Relaxed surfaces of FeGa (R-3m)

Miller indices refer to the conventional cell with roughly a = 12.5 Å, c = 7.7 Å. A slab's termination, or an adsorbate's site, needn't be the most stable one. Unless it was free, the lattice is the bulk crystal's, which may come from another functional.

A (11-20) slab with F added as an adsorbate (1 F, 26 Fe and 26 Ga atoms, net moment 66.1 μB), relaxed in r2SCAN with the first 26 atoms held:
53
Lattice="7.6399 0 0 2.5869 7.2525 0 0 0 25.199" pbc="T T F"
Ga 1.264 2.222 5.72
Ga 8.963 5.031 5.72
Ga 6.083 2.553 5.908
Ga 4.144 4.7 5.908
Fe 5.175 0.109 6.172
Fe 5.052 7.144 6.172
Ga 0 0 6.704
Fe 3.696 2.023 6.744
Fe 6.531 5.229 6.744
Ga 7.674 3.335 8.086
Ga 2.553 3.918 8.086
Fe 5.976 1.287 8.22
Fe 5.113 3.626 8.184
Fe 4.251 5.965 8.22
Ga 3.82 0 8.278
Fe 1.693 1.393 8.298
Fe 8.534 5.859 8.298
Fe 3.718 2.125 9.571
Fe 6.508 5.128 9.571
Ga 0 0 9.663
Fe 5.199 0.178 10.385
Ga 6.135 2.655 10.372
Ga 4.092 4.598 10.372
Fe 5.028 7.075 10.385
Ga 1.408 2.228 10.663
Ga 8.819 5.024 10.663
Ga 3.708 1.398 12.042
Ga 6.519 5.855 12.042
Ga 6.626 0.978 12.321
Fe 7.552 3.45 12.328
Fe 2.675 3.804 12.328
Ga 3.603 6.276 12.322
Fe 1.399 1.529 13.112
Ga 5.114 3.627 13.06
Fe 8.828 5.726 13.112
Fe 3.416 2.236 14.438
Fe 6.81 5.019 14.439
Fe 0 0.001 14.471
Fe 6.786 2.363 14.507
Ga 1.294 3.628 14.472
Fe 3.442 4.891 14.508
Ga 5.075 0.316 14.551
Ga 5.152 6.94 14.554
Fe 1.413 1.539 15.859
Fe 8.815 5.718 15.858
Ga 5.114 3.626 16.061
Fe 7.612 3.467 16.701
Fe 2.615 3.789 16.701
Ga 6.686 1 16.773
Ga 3.542 6.255 16.774
Ga 3.895 1.362 16.934
Ga 6.332 5.894 16.936
F 1.295 3.605 18.147

A (11-20) slab with F added as an adsorbate (1 F, 26 Fe and 26 Ga atoms, net moment 66 μB), relaxed in r2SCAN with the first 26 atoms held:
53
Lattice="7.6399 0 0 2.5869 7.2525 0 0 0 25.199" pbc="T T F"
Ga 1.264 2.222 5.72
Ga 8.963 5.031 5.72
Ga 6.083 2.553 5.908
Ga 4.144 4.7 5.908
Fe 5.175 0.109 6.172
Fe 5.052 7.144 6.172
Ga 0 0 6.704
Fe 3.696 2.023 6.744
Fe 6.531 5.229 6.744
Ga 7.674 3.335 8.086
Ga 2.553 3.918 8.086
Fe 5.976 1.287 8.22
Fe 5.113 3.626 8.184
Fe 4.251 5.965 8.22
Ga 3.82 0 8.278
Fe 1.693 1.393 8.298
Fe 8.534 5.859 8.298
Fe 3.718 2.125 9.571
Fe 6.508 5.128 9.571
Ga 0 0 9.663
Fe 5.199 0.178 10.385
Ga 6.135 2.655 10.372
Ga 4.092 4.598 10.372
Fe 5.028 7.075 10.385
Ga 1.408 2.228 10.663
Ga 8.819 5.024 10.663
Ga 3.699 1.391 12.036
Ga 6.508 5.833 12.059
Fe 7.553 3.459 12.316
Fe 2.677 3.804 12.317
Ga 3.55 6.308 12.281
Ga 6.591 1.004 12.351
Fe 1.373 1.55 13.106
Ga 5.138 3.636 13.074
Fe 8.81 5.751 13.125
Fe 3.397 2.221 14.39
Ga 8.914 3.644 14.442
Fe 3.433 4.928 14.434
Fe 0.025 0.014 14.505
Fe 6.803 2.344 14.525
Fe 6.801 5.073 14.531
Ga 5.13 6.979 14.467
Ga 5.081 0.329 14.607
Fe 1.472 1.6 15.925
Ga 5.11 3.653 15.905
Fe 8.878 5.71 15.876
Fe 2.687 3.738 16.492
Fe 7.632 3.538 16.646
Ga 6.754 1.023 16.803
Ga 3.553 6.16 16.819
Ga 6.206 6.062 16.926
Ga 3.95 1.514 16.994
F 7.081 4.787 18.138

A (11-20) slab (26 Fe and 26 Ga atoms, net moment 65.8 μB), relaxed in r2SCAN with the first 26 atoms held:
52
Lattice="7.6399 0 0 2.5869 7.2525 0 0 0 25.199" pbc="T T F"
Ga 1.264 2.222 5.72
Ga 8.963 5.031 5.72
Ga 6.083 2.553 5.908
Ga 4.144 4.7 5.908
Fe 5.175 0.109 6.172
Fe 5.052 7.144 6.172
Ga 0 0 6.704
Fe 3.696 2.023 6.744
Fe 6.531 5.229 6.744
Ga 7.674 3.335 8.086
Ga 2.553 3.918 8.086
Fe 5.976 1.287 8.22
Fe 5.113 3.626 8.184
Fe 4.251 5.965 8.22
Ga 3.82 0 8.278
Fe 1.693 1.393 8.298
Fe 8.534 5.859 8.298
Fe 3.718 2.125 9.571
Fe 6.508 5.128 9.571
Ga 0 0 9.663
Fe 5.199 0.178 10.385
Ga 6.135 2.655 10.372
Ga 4.092 4.598 10.372
Fe 5.028 7.075 10.385
Ga 1.408 2.228 10.663
Ga 8.819 5.024 10.663
Ga 3.703 1.396 12.036
Ga 6.524 5.855 12.036
Ga 6.618 0.971 12.329
Fe 7.553 3.446 12.314
Fe 2.673 3.805 12.314
Ga 3.608 6.282 12.328
Ga 5.114 3.626 13.039
Fe 1.392 1.501 13.131
Fe 8.834 5.751 13.132
Fe 3.415 2.233 14.399
Ga 8.932 3.625 14.421
Fe 6.812 5.023 14.4
Fe -0.001 0 14.516
Fe 6.78 2.34 14.485
Fe 3.444 4.911 14.481
Ga 5.078 0.293 14.605
Ga 5.147 6.96 14.604
Fe 1.429 1.601 15.957
Ga 5.113 3.637 15.995
Fe 8.8 5.651 15.956
Fe 7.583 3.52 16.538
Fe 2.642 3.735 16.537
Ga 6.677 1.072 16.793
Ga 3.553 6.178 16.788
Ga 3.868 1.406 16.969
Ga 6.371 5.864 16.972
